Relaxed crystal structures

AuSi7(P2O7)8 (P-1), relaxed in r2SCAN:
{"group": "P-1", "cell": {"a": 9.429, "b": 9.46, "c": 12.119, "alpha": 89.58, "beta": 89.93, "gamma": 120.06}, "sites": [["Au", "1a", 0, 0, 0], ["Si", "1b", 0, 0, 0.5], ["Si", "1c", 0, 0.5, 0], ["Si", "1d", 0.5, 0, 0], ["Si", "1e", 0.5, 0.5, 0], ["Si", "1f", 0.5, 0, 0.5], ["Si", "1g", 0, 0.5, 0.5], ["Si", "1h", 0.5, 0.5, 0.5], ["P", "2i", 0.1675, 0.3458, 0.1274], ["P", "2i", 0.6589, 0.8263, 0.1238], ["P", "2i", 0.1719, 0.8322, 0.1231], ["P", "2i", 0.6659, 0.3318, 0.1221], ["P", "2i", 0.1721, 0.3402, 0.3817], ["P", "2i", 0.6634, 0.834, 0.3811], ["P", "2i", 0.1665, 0.8313, 0.3808], ["P", "2i", 0.667, 0.3338, 0.3797], ["O", "2i", 0.2031, 0.3717, 0.2547], ["O", "2i", 0.6496, 0.8348, 0.2521], ["O", "2i", 0.1632, 0.8149, 0.2517], ["O", "2i", 0.6644, 0.3293, 0.2508], ["O", "2i", 0.0166, 0.18, 0.1183], ["O", "2i", 0.8274, 0.8448, 0.1034], ["O", "2i", 0.1562, 0.9836, 0.1021], ["O", "2i", 0.537, 0.1616, 0.0883], ["O", "2i", 0.033, 0.6762, 0.0771], ["O", "2i", 0.5238, 0.6591, 0.0891], ["O", "2i", 0.3401, 0.8636, 0.089], ["O", "2i", 0.8378, 0.3744, 0.0897], ["O", "2i", 0.3227, 0.3614, 0.0772], ["O", "2i", 0.6391, 0.9646, 0.0784], ["O", "2i", 0.1385, 0.4828, 0.0886], ["O", "2i", 0.623, 0.4603, 0.0894], ["O", "2i", 0.0367, 0.1682, 0.41], ["O", "2i", 0.5327, 0.1659, 0.4153], ["O", "2i", 0.0311, 0.6657, 0.4181], ["O", "2i", 0.5291, 0.6647, 0.4141], ["O", "2i", 0.8339, 0.87, 0.4127], ["O", "2i", 0.336, 0.8681, 0.4134], ["O", "2i", 0.8362, 0.3685, 0.4123], ["O", "2i", 0.3348, 0.3657, 0.4218], ["O", "2i", 0.1307, 0.9651, 0.4125], ["O", "2i", 0.6343, 0.9702, 0.4168], ["O", "2i", 0.1356, 0.4719, 0.4165], ["O", "2i", 0.6321, 0.4677, 0.4114]]}

AuSi7(P2O7)8 (P-1), relaxed in HSE06:
{"group": "P-1", "cell": {"a": 9.486, "b": 9.523, "c": 12.103, "alpha": 89.56, "beta": 89.93, "gamma": 120.04}, "sites": [["Au", "1a", 0, 0, 0], ["Si", "1b", 0, 0, 0.5], ["Si", "1c", 0, 0.5, 0], ["Si", "1d", 0.5, 0, 0], ["Si", "1e", 0.5, 0.5, 0], ["Si", "1f", 0.5, 0, 0.5], ["Si", "1g", 0, 0.5, 0.5], ["Si", "1h", 0.5, 0.5, 0.5], ["P", "2i", 0.1675, 0.3458, 0.1269], ["P", "2i", 0.6592, 0.8258, 0.1234], ["P", "2i", 0.1719, 0.8323, 0.1226], ["P", "2i", 0.666, 0.3315, 0.122], ["P", "2i", 0.1717, 0.3395, 0.3819], ["P", "2i", 0.6639, 0.8339, 0.3811], ["P", "2i", 0.1666, 0.8316, 0.3807], ["P", "2i", 0.6671, 0.3339, 0.3799], ["O", "2i", 0.1997, 0.3694, 0.2545], ["O", "2i", 0.6527, 0.8353, 0.2518], ["O", "2i", 0.1642, 0.8179, 0.2514], ["O", "2i", 0.6647, 0.3303, 0.2508], ["O", "2i", 0.0201, 0.1802, 0.1158], ["O", "2i", 0.8276, 0.848, 0.1008], ["O", "2i", 0.1521, 0.9795, 0.0998], ["O", "2i", 0.541, 0.1613, 0.0887], ["O", "2i", 0.0363, 0.6755, 0.0775], ["O", "2i", 0.5277, 0.6584, 0.0898], ["O", "2i", 0.3399, 0.8668, 0.0887], ["O", "2i", 0.8377, 0.3774, 0.0895], ["O", "2i", 0.3234, 0.3651, 0.0774], ["O", "2i", 0.635, 0.9601, 0.0781], ["O", "2i", 0.1354, 0.4797, 0.0885], ["O", "2i", 0.6197, 0.4559, 0.0884], ["O", "2i", 0.0401, 0.1679, 0.4103], ["O", "2i", 0.5366, 0.166, 0.4154], ["O", "2i", 0.0354, 0.6655, 0.4174], ["O", "2i", 0.5332, 0.6649, 0.4138], ["O", "2i", 0.8338, 0.8733, 0.4134], ["O", "2i", 0.3359, 0.872, 0.4136], ["O", "2i", 0.8362, 0.3721, 0.4126], ["O", "2i", 0.335, 0.3693, 0.4214], ["O", "2i", 0.1269, 0.9613, 0.4128], ["O", "2i", 0.6304, 0.9661, 0.4166], ["O", "2i", 0.1318, 0.4675, 0.4169], ["O", "2i", 0.6286, 0.4639, 0.412]]}

FeSi5(P2O7)6 (P-1), relaxed in r2SCAN:
{"group": "P-1", "cell": {"a": 8.181, "b": 8.211, "c": 11.917, "alpha": 89.74, "beta": 89.68, "gamma": 119.71}, "sites": [["Fe", "1a", 0, 0, 0], ["Si", "1b", 0, 0, 0.5], ["Si", "2i", 0.3363, 0.6665, 0.0192], ["Si", "2i", 0.3336, 0.667, 0.48], ["P", "2i", 0.3442, 0.3336, 0.1254], ["P", "2i", 0.6685, 1.0127, 0.1225], ["P", "2i", -0.0134, 0.6552, 0.1222], ["P", "2i", 0.3422, 0.3287, 0.38], ["P", "2i", 0.674, 0.0146, 0.3794], ["P", "2i", 0.9868, 0.6613, 0.3794], ["O", "2i", 0.3797, 0.3083, 0.2529], ["O", "2i", 0.7017, 0.0652, 0.2502], ["O", "2i", 0.9354, 0.6375, 0.2508], ["O", "2i", 0.1388, 0.2119, 0.1035], ["O", "2i", 0.793, 0.929, 0.093], ["O", "2i", 0.0686, 0.8617, 0.0921], ["O", "2i", 0.4638, 0.867, 0.1063], ["O", "2i", 0.7997, 0.5306, 0.0675], ["O", "2i", 0.1343, 0.5969, 0.1063], ["O", "2i", 0.4678, 0.2686, 0.0679], ["O", "2i", 0.4085, 0.5402, 0.1059], ["O", "2i", 0.7303, 0.1996, 0.0665], ["O", "2i", 0.1382, 0.1953, 0.4101], ["O", "2i", 0.4688, 0.867, 0.3938], ["O", "2i", 0.7998, 0.5307, 0.434], ["O", "2i", 0.8063, 0.9438, 0.4115], ["O", "2i", 0.1361, 0.6054, 0.394], ["O", "2i", 0.4698, 0.2709, 0.4369], ["O", "2i", 0.0578, 0.8633, 0.4111], ["O", "2i", 0.3962, 0.5327, 0.3935], ["O", "2i", 0.7306, 0.2013, 0.4327]]}

SiP2O7 (P63/m), no spin, relaxed in r2SCAN:
{"group": "P6_3/m", "cell": {"a": 8.185, "c": 11.87}, "sites": [["Si", "2b", 0, 0, 0], ["Si", "4f", "1/3", "2/3", 0.0194], ["P", "12i", 0.0127, 0.3384, 0.6211], ["O", "6h", 0.357, 0.2938, 0.25], ["O", "12i", 0.0609, 0.8652, 0.0885], ["O", "12i", 0.1346, 0.6028, 0.1065], ["O", "12i", 0.2006, 0.4693, 0.5672]]}

HgSi7(P2O7)8 (P-3), relaxed in r2SCAN:
{"group": "P-3", "cell": {"a": 9.449, "c": 12.142}, "sites": [["Hg", "1a", 0, 0, 0], ["Si", "1b", 0, 0, 0.5], ["Si", "3e", 0.5, 0, 0], ["Si", "3f", 0.5, 0, 0.5], ["P", "2d", "1/3", "2/3", 0.1226], ["P", "2d", "1/3", "2/3", 0.3797], ["P", "6g", 0.1669, 0.3384, 0.6185], ["P", "6g", 0.168, 0.8232, 0.8738], ["O", "2d", "1/3", "2/3", 0.2509], ["O", "6g", 0.0157, 0.837, 0.8866], ["O", "6g", 0.0304, 0.3653, 0.5795], ["O", "6g", 0.0372, 0.87, 0.5888], ["O", "6g", 0.0376, 0.3587, 0.9244], ["O", "6g", 0.1344, 0.6638, 0.5854], ["O", "6g", 0.1374, 0.6563, 0.9103], ["O", "6g", 0.1615, 0.5398, 0.0898], ["O", "6g", 0.1647, 0.3633, 0.7463], ["O", "6g", 0.1646, 0.5329, 0.4128]]}

HgSi7(P2O7)8 (P-1), no spin, relaxed in r2SCAN:
{"group": "P-1", "cell": {"a": 9.452, "b": 9.47, "c": 12.139, "alpha": 89.97, "beta": 89.4, "gamma": 120.23}, "sites": [["Hg", "1a", 0, 0, 0], ["Si", "1b", 0, 0, 0.5], ["Si", "1c", 0, 0.5, 0], ["Si", "1d", 0.5, 0, 0], ["Si", "1e", 0.5, 0.5, 0], ["Si", "1f", 0.5, 0, 0.5], ["Si", "1g", 0, 0.5, 0.5], ["Si", "1h", 0.5, 0.5, 0.5], ["P", "2i", 0.1673, 0.3472, 0.1284], ["P", "2i", 0.6592, 0.8276, 0.1237], ["P", "2i", 0.1775, 0.8319, 0.127], ["P", "2i", 0.6646, 0.3316, 0.1225], ["P", "2i", 0.1738, 0.3414, 0.3817], ["P", "2i", 0.6651, 0.835, 0.3812], ["P", "2i", 0.1679, 0.8291, 0.3816], ["P", "2i", 0.6673, 0.3339, 0.3796], ["O", "2i", 0.2071, 0.3746, 0.2549], ["O", "2i", 0.6557, 0.84, 0.2516], ["O", "2i", 0.1659, 0.7967, 0.2546], ["O", "2i", 0.6618, 0.3312, 0.2509], ["O", "2i", 0.0165, 0.1817, 0.1213], ["O", "2i", 0.827, 0.8416, 0.1012], ["O", "2i", 0.1656, 0.984, 0.117], ["O", "2i", 0.537, 0.1598, 0.09], ["O", "2i", 0.0376, 0.6798, 0.0756], ["O", "2i", 0.5249, 0.6592, 0.091], ["O", "2i", 0.3443, 0.8604, 0.089], ["O", "2i", 0.8375, 0.3773, 0.0906], ["O", "2i", 0.3216, 0.3623, 0.076], ["O", "2i", 0.6434, 0.9658, 0.076], ["O", "2i", 0.1377, 0.4831, 0.089], ["O", "2i", 0.6199, 0.4576, 0.0886], ["O", "2i", 0.0386, 0.1688, 0.4101], ["O", "2i", 0.5332, 0.1654, 0.415], ["O", "2i", 0.0315, 0.6665, 0.4229], ["O", "2i", 0.5314, 0.6648, 0.4125], ["O", "2i", 0.8347, 0.8712, 0.4133], ["O", "2i", 0.3371, 0.8676, 0.4152], ["O", "2i", 0.8369, 0.37, 0.4101], ["O", "2i", 0.3357, 0.366, 0.4215], ["O", "2i", 0.1309, 0.9634, 0.4101], ["O", "2i", 0.6351, 0.9703, 0.4167], ["O", "2i", 0.1373, 0.4737, 0.4159], ["O", "2i", 0.6325, 0.4672, 0.4132]]}

AuSi7(P2O7)8 (P-1), relaxed in r2SCAN:
{"group": "P-1", "cell": {"a": 9.42, "b": 8.197, "c": 12.088, "alpha": 89.48, "beta": 89.86, "gamma": 90.18}, "sites": [["Au", "1a", 0, 0, 0], ["Si", "1b", 0, 0, 0.5], ["Si", "1d", 0.5, 0, 0], ["Si", "1f", 0.5, 0, 0.5], ["Si", "2i", 0.2488, 0.4976, 0.9911], ["Si", "2i", 0.2515, 0.4994, 0.5093], ["P", "2i", 0.0003, 0.3434, 0.1291], ["P", "2i", 0.7449, 0.8329, 0.124], ["P", "2i", 0.2574, 0.8246, 0.1234], ["P", "2i", 0.4951, 0.3329, 0.121], ["P", "2i", 0.0067, 0.3378, 0.3815], ["P", "2i", 0.747, 0.8385, 0.38], ["P", "2i", 0.252, 0.8267, 0.3819], ["P", "2i", 0.4952, 0.3354, 0.379], ["O", "2i", 0.0386, 0.3619, 0.255], ["O", "2i", 0.7323, 0.8542, 0.2515], ["O", "2i", 0.2553, 0.8005, 0.2526], ["O", "2i", 0.4802, 0.3412, 0.2499], ["O", "2i", 0.9315, 0.1784, 0.1193], ["O", "2i", 0.9042, 0.8457, 0.1014], ["O", "2i", 0.1647, 0.9749, 0.104], ["O", "2i", 0.4526, 0.1611, 0.0897], ["O", "2i", 0.4104, 0.8598, 0.0903], ["O", "2i", 0.6575, 0.9703, 0.0759], ["O", "2i", 0.1985, 0.6683, 0.0753], ["O", "2i", 0.1444, 0.3639, 0.0736], ["O", "2i", 0.394, 0.4632, 0.0799], ["O", "2i", 0.6913, 0.6653, 0.094], ["O", "2i", 0.6485, 0.3694, 0.0927], ["O", "2i", 0.8971, 0.4784, 0.0982], ["O", "2i", 0.9554, 0.1666, 0.4096], ["O", "2i", 0.8992, 0.8713, 0.4128], ["O", "2i", 0.1494, 0.9617, 0.4116], ["O", "2i", 0.4493, 0.1653, 0.4131], ["O", "2i", 0.4042, 0.8659, 0.4122], ["O", "2i", 0.6506, 0.9725, 0.4201], ["O", "2i", 0.1999, 0.6637, 0.425], ["O", "2i", 0.152, 0.3659, 0.4299], ["O", "2i", 0.3983, 0.4681, 0.4206], ["O", "2i", 0.6969, 0.6671, 0.4061], ["O", "2i", 0.6493, 0.37, 0.4053], ["O", "2i", 0.8976, 0.4678, 0.4054]]}

CuSi5(P2O7)6 (P-1), relaxed in r2SCAN:
{"group": "P-1", "cell": {"a": 8.158, "b": 8.191, "c": 11.921, "alpha": 90.02, "beta": 89.65, "gamma": 119.94}, "sites": [["Cu", "1a", 0, 0, 0], ["Si", "1b", 0, 0, 0.5], ["Si", "2i", 0.3342, 0.6647, 0.0196], ["Si", "2i", 0.3337, 0.6668, 0.4795], ["P", "2i", 0.3416, 0.3299, 0.1244], ["P", "2i", 0.6714, 0.0134, 0.1225], ["P", "2i", 0.9878, 0.6578, 0.1233], ["P", "2i", 0.3421, 0.3276, 0.3796], ["P", "2i", 0.6748, 0.015, 0.3791], ["P", "2i", 0.9865, 0.6601, 0.3794], ["O", "2i", 0.3748, 0.304, 0.252], ["O", "2i", 0.7039, 0.0678, 0.2504], ["O", "2i", 0.9316, 0.6307, 0.2517], ["O", "2i", 0.1332, 0.211, 0.1017], ["O", "2i", 0.7902, 0.9227, 0.0935], ["O", "2i", 0.0755, 0.8656, 0.0978], ["O", "2i", 0.4645, 0.8658, 0.1075], ["O", "2i", 0.7999, 0.5323, 0.0675], ["O", "2i", 0.1332, 0.595, 0.1066], ["O", "2i", 0.4669, 0.2667, 0.0672], ["O", "2i", 0.4064, 0.5375, 0.1059], ["O", "2i", 0.7316, 0.1995, 0.0659], ["O", "2i", 0.1373, 0.1955, 0.4106], ["O", "2i", 0.4684, 0.867, 0.3933], ["O", "2i", 0.7994, 0.5313, 0.4354], ["O", "2i", 0.8057, 0.942, 0.4111], ["O", "2i", 0.1357, 0.6033, 0.3934], ["O", "2i", 0.4696, 0.2686, 0.4356], ["O", "2i", 0.0592, 0.8637, 0.4105], ["O", "2i", 0.3992, 0.5331, 0.3933], ["O", "2i", 0.7326, 0.202, 0.4335]]}
